Relaxed point defects in Fe7InN2 (Fm-3m)

Each is one defect in a periodic cell, named by the atoms that it adds and removes. Nearby atoms may have rearranged, and its site needn't be the most stable one. Unless it was free, the lattice is the bulk crystal's, which may come from another functional.

One interstitial Ga atom (Fe56GaIn8N16, net moment 139.4 μB), relaxed in r2SCAN with the lattice free:
81
Lattice="-7.7267 -0.0929 7.7137 0.1159 7.7497 7.7357 -7.6337 7.6338 0" pbc="T T T"
N -1.942 1.825 1.922
Fe -1.989 3.762 1.873
Fe -3.869 5.643 1.873
N -5.806 5.689 1.922
Fe -5.598 7.599 2.161
Fe -7.666 9.667 2.161
Fe -2 1.816 3.85
In -3.882 3.749 3.805
Fe -5.815 5.631 3.85
Fe -1.949 5.682 3.837
Fe -0.002 3.813 3.851
In -7.689 7.576 3.877
Fe -3.819 7.629 3.851
Fe -5.688 9.577 3.866
Fe 0.029 5.592 5.542
Fe -2.039 7.66 5.542
Fe -3.86 1.783 5.678
N -5.771 1.86 5.714
Fe -5.848 3.771 5.678
Fe -1.946 3.781 5.713
Fe -3.85 5.686 5.713
N -9.669 5.596 5.787
Fe -7.74 5.639 5.79
N -5.797 5.701 5.785
N -1.913 5.718 5.795
Fe -9.626 7.525 5.79
Fe -5.732 7.626 5.782
N -9.564 9.468 5.785
Fe -7.638 9.533 5.782
N -5.711 9.554 5.802
Fe -3.768 9.616 5.83
Fe -5.649 11.497 5.83
Fe -0.676 6.955 7.38
Fe -5.497 2.134 7.626
In -7.712 3.681 7.721
Ga -3.865 3.766 7.708
Fe -9.69 5.574 7.698
Fe -5.843 5.744 7.708
In -11.584 7.553 7.721
Fe -7.682 7.583 7.708
In -3.78 7.613 7.696
Fe -9.521 9.422 7.708
Fe -1.716 9.459 7.719
Fe -5.673 9.592 7.719
In -7.651 11.485 7.696
Fe -3.761 11.504 7.719
Fe -5.805 13.549 7.719
Fe -9.867 13.032 7.79
Fe -14.688 8.211 8.036
N -9.653 5.612 9.615
Fe -7.725 5.633 9.634
N -5.8 5.698 9.631
Fe -9.632 7.539 9.634
Fe -5.738 7.641 9.626
N -13.451 9.448 9.621
N -9.567 9.465 9.631
Fe -7.623 9.527 9.626
N -5.695 9.57 9.629
Fe -3.745 9.553 9.618
Fe -5.712 11.52 9.618
Fe -7.657 13.443 9.618
Fe -9.456 15.241 9.618
Fe -3.87 5.749 9.738
Fe -11.513 9.48 9.703
Fe -13.418 11.385 9.703
Fe -9.516 11.394 9.738
N -9.592 13.306 9.702
In -7.675 7.59 11.539
Fe -5.73 5.716 11.566
Fe -3.807 7.641 11.576
Fe -9.549 9.535 11.566
Fe -5.718 9.547 11.554
In -11.481 11.417 11.611
Fe -7.624 11.458 11.576
Fe -9.53 13.369 11.598
Fe -5.792 7.674 13.534
N -9.558 9.477 13.494
Fe -7.59 9.473 13.534
Fe -9.536 11.395 13.534
N -13.421 13.34 13.494
Fe -11.503 13.363 13.534
